Relaxed structures from a DFT study of interstitial Fe next to interstitial H in Si (Fd-3m)

They can include metastable forms and reference structures, such as a clean host or a free molecule. Learned potentials proposed many of the starting structures, and made any amorphous part.

A periodic cell (FeHSi216, net moment 3 μB), relaxed in HSE06:
218
Lattice="16.3327 0 0 0 0 16.3327 0 -16.3327 0" pbc="T T T"
Si 6.134 -15.656 0.671
Si 11.557 -15.653 0.671
Si 0.673 -15.647 0.681
Si 3.393 -12.915 0.672
Si 8.846 -12.929 0.681
Si 14.289 -12.925 0.675
Si 0.681 -10.217 0.689
Si 6.124 -10.206 0.681
Si 11.568 -10.208 0.68
Si 3.403 -7.489 0.685
Si 8.847 -7.486 0.68
Si 14.29 -7.487 0.677
Si 0.684 -4.781 0.664
Si 6.127 -4.769 0.679
Si 11.568 -4.765 0.68
Si 3.404 -2.047 0.683
Si 8.844 -2.044 0.68
Si 14.284 -2.037 0.673
Si 10.206 -14.29 2.04
Si 15.652 -14.278 2.035
Si 4.802 -14.248 2.003
Si 7.49 -11.562 2.041
Si 12.929 -11.567 2.04
Si 4.76 -8.852 2.045
Si 10.21 -8.845 2.041
Si 15.652 -8.846 2.038
Si 2.041 -6.126 2.044
Si 7.484 -6.128 2.043
Si 12.931 -6.127 2.038
Si 4.767 -3.406 2.038
Si 10.205 -3.404 2.039
Si 15.638 -3.431 2.007
Si 2.059 -0.658 2.035
Si 7.485 -0.681 2.044
Si 12.91 -0.682 2.029
Si 2.031 -11.582 2.058
Si 8.847 -15.652 3.403
Si 3.449 -15.591 3.357
Si 14.263 -15.631 3.361
Si 0.696 -12.969 3.425
Si 6.134 -12.915 3.412
Si 11.565 -12.927 3.401
Si 3.4 -10.216 3.406
Si 8.848 -10.202 3.403
Si 14.295 -10.208 3.398
Si 0.68 -7.488 3.403
Si 6.121 -7.489 3.402
Si 11.571 -7.487 3.402
Si 3.406 -4.759 3.399
Si 8.846 -4.767 3.401
Si 14.285 -4.767 3.405
Si 0.655 -2.067 3.366
Si 6.122 -2.047 3.401
Si 11.564 -2.047 3.402
Si 4.77 -0.658 4.746
Si 15.552 -0.733 4.67
Si 1.976 -14.375 4.829
Si 7.487 -14.292 4.765
Si 12.924 -14.288 4.763
Si 4.747 -11.582 4.774
Si 10.205 -11.567 4.763
Si 15.663 -11.57 4.75
Si 7.476 -8.853 4.765
Si 2.041 -8.849 4.764
Si 12.932 -8.85 4.763
Si 4.761 -6.126 4.765
Si 10.197 -6.137 4.763
Si 15.651 -6.128 4.761
Si 2.034 -3.413 4.772
Si 7.488 -3.404 4.764
Si 12.907 -3.423 4.766
Si 10.207 -0.681 4.762
Fe 1.903 -0.479 4.902
Si 11.566 -15.653 6.125
Si 6.124 -15.647 6.132
Si 3.38 -12.969 6.109
Si 8.846 -12.929 6.126
Si 14.276 -12.899 6.108
Si 0.681 -10.212 6.124
Si 6.117 -10.217 6.125
Si 11.563 -10.203 6.125
Si 3.402 -7.488 6.125
Si 8.842 -7.497 6.124
Si 14.29 -7.487 6.125
Si 0.671 -4.771 6.134
Si 6.141 -4.781 6.121
Si 11.553 -4.781 6.124
Si 14.27 -2.066 6.114
Si 8.849 -2.042 6.125
Si 3.44 -2.067 6.15
Si 0.332 -15.964 6.474
H 15.783 -0.593 7.355
Si 4.77 -14.278 7.486
Si 10.209 -14.289 7.486
Si 15.602 -14.194 7.536
Si 2.055 -11.57 7.475
Si 7.488 -11.566 7.487
Si 12.92 -11.56 7.487
Si 4.768 -8.846 7.486
Si 10.207 -8.845 7.487
Si 15.653 -8.849 7.485
Si 2.044 -6.128 7.487
Si 7.496 -6.133 7.489
Si 12.93 -6.125 7.486
Si 4.798 -3.431 7.499
Si 10.211 -3.403 7.486
Si 15.654 -3.398 7.484
Si 7.489 -0.68 7.485
Si 12.939 -0.672 7.48
Si 2.136 -0.733 7.586
Si 8.849 -15.651 8.848
Si 6.13 -12.925 8.849
Si 3.407 -10.208 8.843
Si 8.848 -10.206 8.848
Si 14.291 -10.206 8.847
Si 0.68 -7.487 8.848
Si 6.128 -7.487 8.848
Si 11.57 -7.486 8.847
Si 8.85 -4.763 8.847
Si 14.294 -4.762 8.844
Si 11.574 -2.034 8.84
Si 3.444 -15.631 8.875
Si 14.281 -15.632 8.857
Si 0.698 -12.899 8.862
Si 11.567 -12.929 8.851
Si 3.4 -4.767 8.853
Si 0.692 -2.066 8.868
Si 6.132 -2.037 8.854
Si 2.043 -14.288 10.214
Si 7.487 -14.292 10.21
Si 12.915 -14.292 10.223
Si 4.765 -11.567 10.209
Si 10.206 -11.568 10.208
Si 15.651 -11.56 10.218
Si 2.042 -8.85 10.206
Si 7.487 -8.847 10.21
Si 12.929 -8.847 10.209
Si 4.767 -6.127 10.207
Si 10.21 -6.124 10.208
Si 15.652 -6.125 10.208
Si 2.039 -3.423 10.231
Si 7.489 -3.405 10.211
Si 12.934 -3.397 10.204
Si 4.776 -0.682 10.228
Si 10.209 -0.681 10.207
Si 15.658 -0.672 10.199
Si 0.68 -15.653 11.572
Si 6.134 -15.653 11.581
Si 11.559 -15.651 11.578
Si 3.404 -12.927 11.572
Si 8.847 -12.93 11.57
Si 14.287 -12.929 11.571
Si 0.68 -10.203 11.575
Si 6.126 -10.208 11.57
Si 11.568 -10.209 11.569
Si 3.403 -7.487 11.567
Si 8.848 -7.485 11.569
Si 14.29 -7.486 11.568
Si 0.682 -4.781 11.585
Si 6.125 -4.765 11.57
Si 11.573 -4.76 11.565
Si 3.403 -2.047 11.574
Si 8.849 -2.041 11.569
Si 14.297 -2.034 11.564
Si 4.765 -14.29 12.932
Si 10.203 -14.291 12.935
Si 15.652 -14.289 12.929
Si 2.042 -11.567 12.933
Si 7.486 -11.569 12.93
Si 12.93 -11.568 12.932
Si 4.765 -8.845 12.928
Si 10.208 -8.847 12.93
Si 15.651 -8.845 12.931
Si 2.042 -6.137 12.94
Si 7.487 -6.125 12.93
Si 12.929 -6.124 12.927
Si 4.766 -3.404 12.933
Si 10.21 -3.403 12.928
Si 15.652 -3.403 12.927
Si 2.043 -0.681 12.931
Si 7.49 -0.683 12.936
Si 12.93 -0.681 12.929
Si 3.402 -15.652 14.291
Si 8.846 -15.652 14.292
Si 14.29 -15.651 14.289
Si 0.679 -12.929 14.291
Si 6.124 -12.929 14.292
Si 11.568 -12.93 14.291
Si 3.402 -10.202 14.29
Si 8.847 -10.208 14.291
Si 14.29 -10.206 14.29
Si 0.681 -7.497 14.296
Si 6.125 -7.486 14.291
Si 11.569 -7.485 14.29
Si 3.404 -4.767 14.292
Si 8.848 -4.763 14.29
Si 14.291 -4.763 14.287
Si 0.681 -2.042 14.289
Si 6.125 -2.044 14.294
Si 11.569 -2.041 14.289
Si 7.49 -14.29 15.648
Si 4.764 -11.562 15.648
Si 15.649 -6.133 15.642
Si 2.041 -3.404 15.65
Si 12.927 -3.405 15.649
Si 10.202 -0.683 15.648
Si 15.652 -0.68 15.649
Si 2.04 -14.292 15.651
Si 12.928 -14.292 15.651
Si 10.208 -11.569 15.652
Si 15.651 -11.566 15.65
Si 2.04 -8.853 15.661
Si 7.486 -8.847 15.652
Si 12.928 -8.847 15.651
Si 4.763 -6.128 15.654
Si 10.207 -6.125 15.651
Si 7.486 -3.405 15.652
Si 4.761 -0.681 15.653

A periodic cell (FeHSi216, charge +1, net moment 2 μB), relaxed in HSE06:
218
Lattice="16.3327 0 0 0 0 16.3327 0 -16.3327 0" pbc="T T T"
Si 3.386 -1.917 0.556
Si 0.677 -15.652 0.668
Si 11.567 -15.656 0.681
Si 6.124 -15.643 0.681
Si 3.402 -12.925 0.679
Si 8.85 -12.93 0.679
Si 14.29 -12.934 0.679
Si 0.675 -10.212 0.681
Si 6.13 -10.212 0.678
Si 11.572 -10.213 0.68
Si 3.407 -7.499 0.679
Si 8.859 -7.495 0.675
Si 14.285 -7.491 0.683
Si 0.673 -4.777 0.671
Si 6.131 -4.802 0.689
Si 11.567 -4.764 0.681
Si 8.84 -2.046 0.685
Si 14.289 -2.036 0.675
H 5.028 -2.275 0.914
Si 4.767 -14.279 2.04
Si 10.203 -14.298 2.041
Si 15.656 -14.291 2.041
Si 2.039 -11.569 2.041
Si 7.491 -11.569 2.041
Si 12.925 -11.58 2.041
Si 4.766 -8.858 2.041
Si 10.216 -8.851 2.042
Si 15.633 -8.865 2.04
Si 7.506 -6.143 2.046
Si 12.929 -6.124 2.04
Fe 2.35 -3.369 2.007
Si 10.207 -3.404 2.042
Si 15.646 -3.4 2.039
Si 7.472 -0.695 2.045
Si 12.929 -0.682 2.043
Si 2.016 -6.181 2.051
Si 4.787 -3.421 2.059
Si 2.044 -0.64 2.069
Si 8.837 -15.657 3.399
Si 14.293 -15.653 3.398
Si 3.427 -15.638 3.42
Si 0.683 -12.931 3.403
Si 6.129 -12.926 3.404
Si 11.565 -12.939 3.402
Si 3.401 -10.211 3.403
Si 8.855 -10.212 3.402
Si 14.28 -10.222 3.406
Si 0.641 -7.508 3.413
Si 6.146 -7.509 3.391
Si 11.572 -7.488 3.404
Si 8.854 -4.768 3.407
Si 14.29 -4.768 3.407
Si 6.131 -2.051 3.441
Si 0.673 -2.033 3.416
Si 11.567 -2.042 3.402
Si 3.315 -4.879 3.517
Si 2.045 -14.286 4.768
Si 7.484 -14.292 4.764
Si 12.933 -14.293 4.764
Si 4.764 -11.568 4.764
Si 10.21 -11.575 4.765
Si 15.653 -11.571 4.764
Si 7.497 -8.858 4.77
Si 12.926 -8.854 4.766
Si 2.04 -8.846 4.758
Si 4.832 -6.142 4.781
Si 10.213 -6.128 4.767
Si 15.633 -6.133 4.772
Si 2.016 -3.412 4.819
Si 7.506 -3.408 4.781
Si 12.929 -3.401 4.762
Si 4.767 -0.682 4.78
Si 10.207 -0.678 4.76
Si 15.645 -0.668 4.783
Si 11.567 -15.65 6.122
Si 0.689 -15.648 6.132
Si 6.129 -15.65 6.133
Si 3.406 -12.927 6.128
Si 8.845 -12.931 6.124
Si 14.292 -12.93 6.125
Si 0.681 -10.207 6.124
Si 6.125 -10.209 6.126
Si 11.567 -10.213 6.127
Si 3.4 -7.476 6.114
Si 8.852 -7.488 6.127
Si 14.28 -7.495 6.133
Si 0.641 -4.774 6.147
Si 6.146 -4.752 6.148
Si 11.572 -4.766 6.127
Si 3.407 -2.04 6.137
Si 8.859 -2.037 6.133
Si 14.285 -2.045 6.13
Si 4.764 -14.289 7.489
Si 10.209 -14.289 7.485
Si 15.65 -14.29 7.487
Si 2.041 -11.567 7.484
Si 7.486 -11.57 7.486
Si 12.931 -11.57 7.487
Si 10.209 -8.851 7.489
Si 4.766 -8.838 7.477
Si 15.653 -8.848 7.487
Si 2.04 -6.12 7.485
Si 7.497 -6.131 7.496
Si 12.926 -6.127 7.492
Si 4.766 -3.402 7.496
Si 10.216 -3.403 7.49
Si 15.633 -3.401 7.504
Si 2.04 -0.682 7.494
Si 7.49 -0.68 7.49
Si 12.925 -0.677 7.485
Si 3.403 -15.651 8.848
Si 14.287 -15.651 8.844
Si 8.851 -15.65 8.847
Si 0.68 -12.928 8.845
Si 6.126 -12.929 8.847
Si 11.569 -12.93 8.847
Si 3.401 -10.197 8.836
Si 8.846 -10.209 8.848
Si 14.291 -10.209 8.847
Si 0.681 -7.485 8.845
Si 6.125 -7.487 8.848
Si 3.401 -4.764 8.849
Si 11.567 -7.488 8.851
Si 8.855 -4.763 8.851
Si 14.28 -4.767 8.86
Si 0.675 -2.042 8.851
Si 6.13 -2.039 8.851
Si 11.572 -2.041 8.851
Si 2.04 -14.288 10.204
Si 7.489 -14.289 10.206
Si 12.929 -14.29 10.208
Si 4.765 -11.554 10.193
Si 10.208 -11.569 10.208
Si 15.652 -11.569 10.208
Si 2.041 -8.846 10.205
Si 7.486 -8.848 10.209
Si 12.931 -8.848 10.209
Si 4.764 -6.125 10.207
Si 10.21 -6.126 10.214
Si 15.653 -6.125 10.21
Si 2.039 -3.403 10.208
Si 7.491 -3.403 10.208
Si 12.925 -3.403 10.219
Si 4.765 -0.678 10.207
Si 10.21 -0.679 10.209
Si 15.644 -0.679 10.205
Si 3.399 -12.907 11.546
Si 11.57 -15.652 11.57
Si 0.671 -15.649 11.56
Si 6.127 -15.649 11.564
Si 8.849 -12.93 11.569
Si 14.289 -12.928 11.567
Si 0.68 -10.206 11.566
Si 6.126 -10.208 11.568
Si 11.569 -10.208 11.568
Si 3.406 -7.489 11.565
Si 8.845 -7.486 11.57
Si 14.292 -7.486 11.569
Si 0.683 -4.764 11.57
Si 6.129 -4.765 11.564
Si 11.565 -4.763 11.578
Si 3.402 -2.04 11.563
Si 8.85 -2.041 11.568
Si 14.29 -2.04 11.573
Si 4.771 -14.255 12.894
Si 10.209 -14.291 12.93
Si 15.649 -14.289 12.928
Si 2.04 -11.566 12.927
Si 7.489 -11.567 12.928
Si 12.929 -11.569 12.929
Si 4.764 -8.85 12.928
Si 10.209 -8.846 12.928
Si 15.65 -8.848 12.928
Si 2.045 -6.13 12.925
Si 7.484 -6.125 12.931
Si 12.933 -6.125 12.931
Si 4.767 -3.401 12.918
Si 10.203 -3.402 12.936
Si 15.656 -3.402 12.93
Si 2.035 -0.676 12.914
Si 7.489 -0.678 12.927
Si 12.927 -0.682 12.932
Si 3.375 -15.588 14.227
Si 8.849 -15.653 14.291
Si 14.288 -15.649 14.288
Si 0.671 -12.922 14.287
Si 6.127 -12.926 14.288
Si 11.57 -12.931 14.29
Si 3.403 -10.21 14.289
Si 8.851 -10.209 14.289
Si 14.287 -10.206 14.289
Si 0.689 -7.493 14.286
Si 6.129 -7.494 14.288
Si 11.567 -7.483 14.289
Si 3.427 -4.781 14.276
Si 8.837 -4.76 14.295
Si 14.293 -4.76 14.292
Si 0.677 -2.029 14.29
Si 6.124 -2.043 14.281
Si 11.567 -2.042 14.294
Si 4.773 -0.578 15.549
Si 2.035 -14.276 15.648
Si 7.489 -14.288 15.649
Si 4.765 -11.568 15.649
Si 12.925 -8.847 15.648
Si 10.207 -6.122 15.649
Si 15.645 -6.144 15.64
Si 2.044 -3.431 15.611
Si 15.647 -0.678 15.649
Si 12.927 -14.293 15.653
Si 10.21 -11.57 15.65
Si 15.644 -11.566 15.651
Si 2.04 -8.855 15.653
Si 7.49 -8.851 15.651
Si 4.766 -6.141 15.653
Si 7.472 -3.406 15.666
Si 12.929 -3.404 15.654
Si 10.203 -0.684 15.655

A periodic cell (FeHSi216, charge +2, net moment 3 μB), relaxed in HSE06:
218
Lattice="16.3327 0 0 0 0 16.3327 0 -16.3327 0" pbc="T T T"
Si 6.126 -15.651 0.684
Si 11.563 -15.652 0.688
Si 0.682 -15.649 0.685
Si 3.406 -12.928 0.682
Si 8.843 -12.93 0.684
Si 14.289 -12.925 0.689
Si 0.684 -10.201 0.689
Si 6.126 -10.208 0.682
Si 11.566 -10.207 0.684
Si 3.407 -7.488 0.679
Si 8.847 -7.486 0.68
Si 14.29 -7.484 0.681
Si 0.68 -4.771 0.687
Si 6.128 -4.767 0.678
Si 11.568 -4.765 0.68
Si 3.406 -2.044 0.682
Si 8.846 -2.044 0.682
Si 14.288 -2.042 0.684
Si 4.765 -14.29 2.041
Si 10.205 -14.289 2.045
Si 15.652 -14.289 2.042
Si 2.043 -11.57 2.042
Si 7.485 -11.568 2.043
Si 12.926 -11.566 2.045
Si 4.766 -8.848 2.041
Si 10.206 -8.846 2.042
Si 15.65 -8.846 2.041
Si 2.045 -6.132 2.04
Si 7.487 -6.127 2.04
Si 12.927 -6.126 2.038
Si 4.769 -3.406 2.037
Si 10.208 -3.404 2.039
Si 15.652 -3.404 2.039
Si 2.045 -0.681 2.038
Si 7.491 -0.68 2.036
Si 12.927 -0.681 2.042
Si 3.405 -15.654 3.398
Si 8.844 -15.651 3.401
Si 14.288 -15.649 3.397
Si 0.68 -12.929 3.4
Si 6.127 -12.931 3.401
Si 11.566 -12.928 3.404
Si 3.406 -10.211 3.399
Si 8.846 -10.208 3.401
Si 14.288 -10.204 3.401
Si 0.685 -7.495 3.396
Si 6.127 -7.489 3.4
Si 11.568 -7.485 3.4
Si 3.41 -4.772 3.393
Si 8.849 -4.767 3.399
Si 14.291 -4.768 3.395
Si 0.685 -2.045 3.394
Si 6.139 -2.048 3.389
Si 11.566 -2.043 3.399
Si 15.649 -6.14 4.746
Si 2.049 -3.409 4.746
Si 4.79 -0.676 4.738
Si 15.654 -0.68 4.747
Si 2.043 -14.29 4.758
Si 7.486 -14.29 4.763
Si 12.93 -14.292 4.76
Si 4.769 -11.568 4.758
Si 10.205 -11.567 4.762
Si 15.652 -11.566 4.757
Si 2.046 -8.851 4.758
Si 7.487 -8.848 4.762
Si 12.928 -8.844 4.76
Si 4.768 -6.129 4.76
Si 10.207 -6.128 4.76
Si 7.49 -3.406 4.758
Si 12.923 -3.415 4.752
Si 10.202 -0.685 4.757
Si 0.682 -15.662 6.113
Si 6.129 -15.654 6.123
Si 11.558 -15.647 6.113
Si 3.413 -12.94 6.114
Si 8.845 -12.928 6.121
Si 14.278 -12.914 6.116
Si 0.674 -10.203 6.116
Si 6.128 -10.211 6.122
Si 11.562 -10.199 6.116
Si 3.41 -7.495 6.117
Si 8.848 -7.488 6.121
Si 14.29 -7.485 6.121
Si 0.7 -4.796 6.092
Si 6.135 -4.772 6.117
Si 11.566 -4.767 6.123
Si 3.451 -2.063 6.077
Si 14.299 -2.051 6.094
Si 8.845 -2.044 6.121
Si 15.625 -3.464 7.431
Si 2.114 -0.67 7.413
Si 12.88 -0.747 7.443
Si 4.77 -14.29 7.485
Si 10.201 -14.29 7.485
Si 15.643 -14.29 7.459
Si 7.486 -11.57 7.484
Si 12.921 -11.556 7.477
Si 2.073 -11.546 7.455
Si 4.769 -8.851 7.481
Si 10.205 -8.845 7.485
Si 15.652 -8.842 7.481
Si 2.048 -6.141 7.479
Si 7.488 -6.132 7.483
Si 12.925 -6.128 7.482
Si 4.782 -3.409 7.478
Si 10.195 -3.415 7.479
Si 7.489 -0.681 7.482
Si 0.908 -2.266 8.619
Si 3.415 -15.662 8.845
Si 8.842 -15.649 8.846
Si 14.151 -15.614 8.755
Si 0.7 -12.88 8.827
Si 6.127 -12.929 8.848
Si 11.539 -12.892 8.831
Si 8.838 -10.201 8.843
Si 14.274 -10.192 8.832
Si 0.683 -7.49 8.844
Si 6.131 -7.494 8.843
Si 11.563 -7.484 8.846
Si 3.435 -4.796 8.828
Si 8.841 -4.771 8.847
Si 6.133 -2.045 8.842
Si 3.411 -10.203 8.854
Si 14.288 -4.78 8.855
Si 11.539 -2.058 8.856
H 0.068 -1.196 9.458
Si 2.068 -14.29 10.217
Si 7.485 -14.289 10.208
Si 12.862 -14.256 10.208
Fe 15.629 -14.318 10.231
Si 4.771 -11.566 10.208
Si 10.189 -11.554 10.212
Si 15.649 -11.512 10.211
Si 2.046 -8.842 10.208
Si 7.486 -8.846 10.21
Si 12.924 -8.84 10.209
Si 4.782 -6.14 10.211
Si 10.206 -6.124 10.208
Si 15.653 -6.138 10.207
Si 2.096 -3.464 10.236
Si 7.488 -3.404 10.208
Si 12.918 -3.409 10.196
Si 4.781 -0.68 10.206
Si 10.196 -0.676 10.21
Si 15.412 -0.441 10.448
Si 11.549 -15.652 11.582
Si 6.13 -15.649 11.572
Si 3.411 -12.914 11.582
Si 8.839 -12.925 11.571
Si 14.257 -12.87 11.603
Si 0.695 -10.192 11.587
Si 6.126 -10.204 11.572
Si 11.556 -10.195 11.564
Si 3.406 -7.485 11.57
Si 8.847 -7.484 11.57
Si 14.288 -7.487 11.573
Si 0.672 -4.78 11.572
Si 6.133 -4.768 11.569
Si 11.566 -4.767 11.574
Si 3.433 -2.051 11.561
Si 14.227 -2.072 11.633
Si 8.843 -2.042 11.572
Si 0.772 -15.615 11.71
Si 4.767 -14.292 12.93
Si 10.192 -14.285 12.937
Si 2.05 -11.557 12.939
Si 7.482 -11.566 12.934
Si 4.767 -8.844 12.932
Si 10.202 -8.841 12.936
Si 15.651 -8.84 12.936
Si 2.045 -6.128 12.935
Si 7.489 -6.126 12.933
Si 12.928 -6.126 12.932
Si 4.775 -3.415 12.938
Si 10.205 -3.402 12.931
Si 15.664 -3.409 12.942
Si 7.485 -0.681 12.933
Si 15.652 -14.257 12.998
Si 12.889 -11.534 12.971
Si 2.085 -0.747 12.981
Si 12.894 -0.665 12.966
Si 8.839 -15.652 14.297
Si 14.278 -15.652 14.311
Si 3.414 -15.647 14.303
Si 0.696 -12.892 14.321
Si 6.123 -12.928 14.294
Si 11.553 -12.936 14.307
Si 3.411 -10.199 14.298
Si 8.843 -10.207 14.294
Si 14.296 -10.195 14.305
Si 0.681 -7.484 14.297
Si 6.128 -7.485 14.292
Si 11.566 -7.483 14.294
Si 3.404 -4.767 14.294
Si 8.847 -4.765 14.292
Si 14.286 -4.767 14.294
Si 0.672 -2.058 14.321
Si 6.128 -2.043 14.294
Si 11.548 -2.047 14.312
Si 2.042 -14.29 15.659
Si 7.482 -14.289 15.655
Si 12.923 -14.285 15.668
Si 4.765 -11.567 15.655
Si 10.199 -11.564 15.661
Si 15.648 -11.554 15.671
Si 2.043 -8.845 15.655
Si 7.485 -8.846 15.654
Si 12.924 -8.841 15.658
Si 4.767 -6.128 15.653
Si 10.206 -6.123 15.654
Si 15.652 -6.124 15.654
Si 2.048 -3.415 15.666
Si 7.488 -3.404 15.653
Si 12.929 -3.402 15.655
Si 4.77 -0.685 15.658
Si 10.198 -0.675 15.662
Si 15.65 -0.676 15.664

A periodic cell (FeHSi216, charge +1, net moment 2 μB), relaxed in HSE06:
218
Lattice="16.3327 0 0 0 0 16.3327 0 -16.3327 0" pbc="T T T"
Si 0.681 -15.65 0.681
Si 6.126 -15.651 0.681
Si 11.565 -15.651 0.686
Si 3.405 -12.93 0.681
Si 8.846 -12.93 0.68
Si 14.29 -12.927 0.685
Si 0.683 -10.204 0.685
Si 6.126 -10.208 0.679
Si 11.569 -10.207 0.681
Si 3.406 -7.488 0.676
Si 8.848 -7.487 0.679
Si 14.292 -7.485 0.682
Si 0.682 -4.765 0.678
Si 6.127 -4.766 0.676
Si 11.569 -4.766 0.681
Si 3.406 -2.042 0.679
Si 8.842 -2.044 0.685
Si 14.29 -2.043 0.683
Si 4.765 -14.29 2.04
Si 10.207 -14.288 2.044
Si 15.653 -14.289 2.041
Si 2.043 -11.57 2.041
Si 7.487 -11.568 2.04
Si 12.928 -11.567 2.043
Si 4.766 -8.848 2.039
Si 10.208 -8.846 2.041
Si 15.651 -8.849 2.039
Si 2.045 -6.127 2.034
Si 7.488 -6.126 2.039
Si 12.929 -6.126 2.041
Si 4.768 -3.405 2.035
Si 10.209 -3.404 2.04
Si 15.653 -3.405 2.039
Si 2.045 -0.681 2.037
Si 7.488 -0.679 2.039
Si 12.929 -0.68 2.042
Si 3.404 -15.653 3.398
Si 8.845 -15.651 3.401
Si 14.29 -15.649 3.4
Si 0.68 -12.93 3.402
Si 6.128 -12.931 3.399
Si 11.569 -12.928 3.403
Si 3.406 -10.211 3.398
Si 8.848 -10.208 3.4
Si 14.29 -10.207 3.402
Si 0.685 -7.493 3.389
Si 6.128 -7.488 3.399
Si 11.57 -7.487 3.401
Si 3.41 -4.77 3.392
Si 8.85 -4.766 3.4
Si 14.293 -4.767 3.398
Si 0.685 -2.044 3.394
Si 6.135 -2.046 3.391
Si 11.569 -2.041 3.4
Si 15.65 -6.145 4.744
Si 2.048 -3.409 4.747
Si 4.784 -0.678 4.742
Si 2.042 -14.293 4.761
Si 7.486 -14.29 4.762
Si 12.933 -14.288 4.763
Si 4.77 -11.569 4.757
Si 10.207 -11.569 4.763
Si 15.651 -11.569 4.761
Si 2.046 -8.847 4.754
Si 7.488 -8.848 4.761
Si 12.929 -8.847 4.762
Si 4.768 -6.127 4.759
Si 10.21 -6.126 4.761
Si 7.491 -3.404 4.758
Si 12.928 -3.407 4.757
Si 10.206 -0.681 4.758
Si 15.658 -0.68 4.751
Si 0.679 -15.657 6.12
Si 6.128 -15.653 6.122
Si 11.562 -15.645 6.114
Si 3.412 -12.937 6.115
Si 8.846 -12.93 6.122
Si 14.286 -12.922 6.127
Si 0.676 -10.199 6.113
Si 6.129 -10.211 6.121
Si 11.566 -10.205 6.12
Si 3.41 -7.493 6.117
Si 8.85 -7.488 6.121
Si 14.291 -7.489 6.123
Si 0.696 -4.799 6.09
Si 6.135 -4.77 6.117
Si 11.57 -4.764 6.123
Si 3.441 -2.059 6.086
Si 8.848 -2.042 6.121
Si 14.299 -2.042 6.105
Si 15.633 -3.462 7.429
Si 2.102 -0.669 7.425
Si 4.766 -14.293 7.485
Si 10.205 -14.289 7.485
Si 15.663 -14.277 7.473
Si 7.486 -11.57 7.484
Si 12.924 -11.563 7.482
Si 2.073 -11.538 7.454
Si 4.773 -8.847 7.481
Si 10.208 -8.847 7.484
Si 15.651 -8.85 7.485
Si 2.048 -6.14 7.479
Si 7.493 -6.127 7.482
Si 12.928 -6.127 7.483
Si 4.779 -3.409 7.479
Si 10.206 -3.404 7.481
Si 7.49 -0.681 7.482
Si 12.91 -0.703 7.457
Si 0.888 -2.25 8.639
Si 3.407 -15.657 8.848
Si 8.845 -15.65 8.845
Si 14.204 -15.613 8.803
Si 0.718 -12.882 8.809
Si 6.125 -12.93 8.847
Si 11.549 -12.906 8.839
Si 8.842 -10.204 8.844
Si 14.285 -10.212 8.842
Si 0.683 -7.493 8.844
Si 6.138 -7.493 8.842
Si 11.568 -7.487 8.845
Si 3.437 -4.799 8.831
Si 8.849 -4.765 8.845
Si 6.133 -2.044 8.841
Si 11.558 -2.04 8.849
Si 3.414 -10.199 8.851
Si 14.291 -4.775 8.854
H 0.001 -1.304 9.526
Si 2.053 -14.277 10.197
Si 7.486 -14.289 10.207
Si 12.879 -14.264 10.219
Fe 15.635 -14.287 10.224
Si 4.766 -11.569 10.209
Si 10.195 -11.56 10.208
Si 15.654 -11.557 10.205
Si 2.042 -8.85 10.209
Si 7.488 -8.849 10.208
Si 12.93 -8.846 10.205
Si 4.783 -6.145 10.209
Si 10.206 -6.127 10.206
Si 15.654 -6.137 10.206
Si 2.098 -3.462 10.227
Si 7.488 -3.405 10.206
Si 12.917 -3.408 10.199
Si 4.776 -0.68 10.202
Si 10.2 -0.678 10.211
Si 15.359 -0.423 10.501
Si 11.556 -15.656 11.579
Si 6.127 -15.649 11.569
Si 3.4 -12.921 11.574
Si 8.842 -12.927 11.569
Si 14.255 -12.901 11.604
Si 0.685 -10.212 11.575
Si 6.125 -10.207 11.569
Si 11.559 -10.197 11.562
Si 3.404 -7.489 11.568
Si 8.845 -7.485 11.568
Si 14.29 -7.49 11.57
Si 0.673 -4.775 11.568
Si 6.129 -4.767 11.567
Si 11.565 -4.768 11.57
Si 14.211 -2.079 11.649
Si 3.422 -2.042 11.56
Si 8.844 -2.043 11.57
Si 0.724 -15.613 11.655
Si 4.764 -14.288 12.927
Si 10.199 -14.288 12.933
Si 2.045 -11.563 12.936
Si 7.484 -11.567 12.931
Si 4.765 -8.847 12.93
Si 10.204 -8.842 12.932
Si 15.655 -8.846 12.929
Si 2.044 -6.127 12.932
Si 7.486 -6.126 12.93
Si 12.931 -6.126 12.929
Si 4.77 -3.407 12.932
Si 10.203 -3.404 12.931
Si 15.661 -3.408 12.943
Si 2.07 -0.703 12.949
Si 7.485 -0.68 12.93
Si 15.641 -14.264 12.981
Si 12.906 -11.536 12.954
Si 12.884 -0.673 12.976
Si 8.841 -15.651 14.295
Si 14.28 -15.656 14.304
Si 3.413 -15.645 14.298
Si 0.688 -12.906 14.31
Si 6.124 -12.928 14.291
Si 11.563 -12.933 14.297
Si 3.407 -10.205 14.294
Si 8.846 -10.207 14.291
Si 14.297 -10.197 14.301
Si 0.682 -7.487 14.292
Si 6.126 -7.487 14.289
Si 11.568 -7.483 14.291
Si 3.404 -4.764 14.29
Si 8.846 -4.766 14.291
Si 14.289 -4.768 14.295
Si 0.678 -2.04 14.301
Si 6.127 -2.041 14.291
Si 11.54 -2.049 14.32
Si 4.766 -6.126 15.649
Si 2.042 -14.289 15.655
Si 7.483 -14.288 15.653
Si 12.926 -14.288 15.661
Si 4.764 -11.569 15.653
Si 10.205 -11.566 15.654
Si 15.651 -11.56 15.665
Si 2.043 -8.847 15.652
Si 7.486 -8.846 15.652
Si 12.927 -8.842 15.655
Si 10.207 -6.124 15.652
Si 15.653 -6.127 15.653
Si 2.046 -3.404 15.653
Si 7.487 -3.404 15.651
Si 12.929 -3.404 15.656
Si 4.769 -0.681 15.654
Si 10.193 -0.676 15.667
Si 15.649 -0.678 15.659
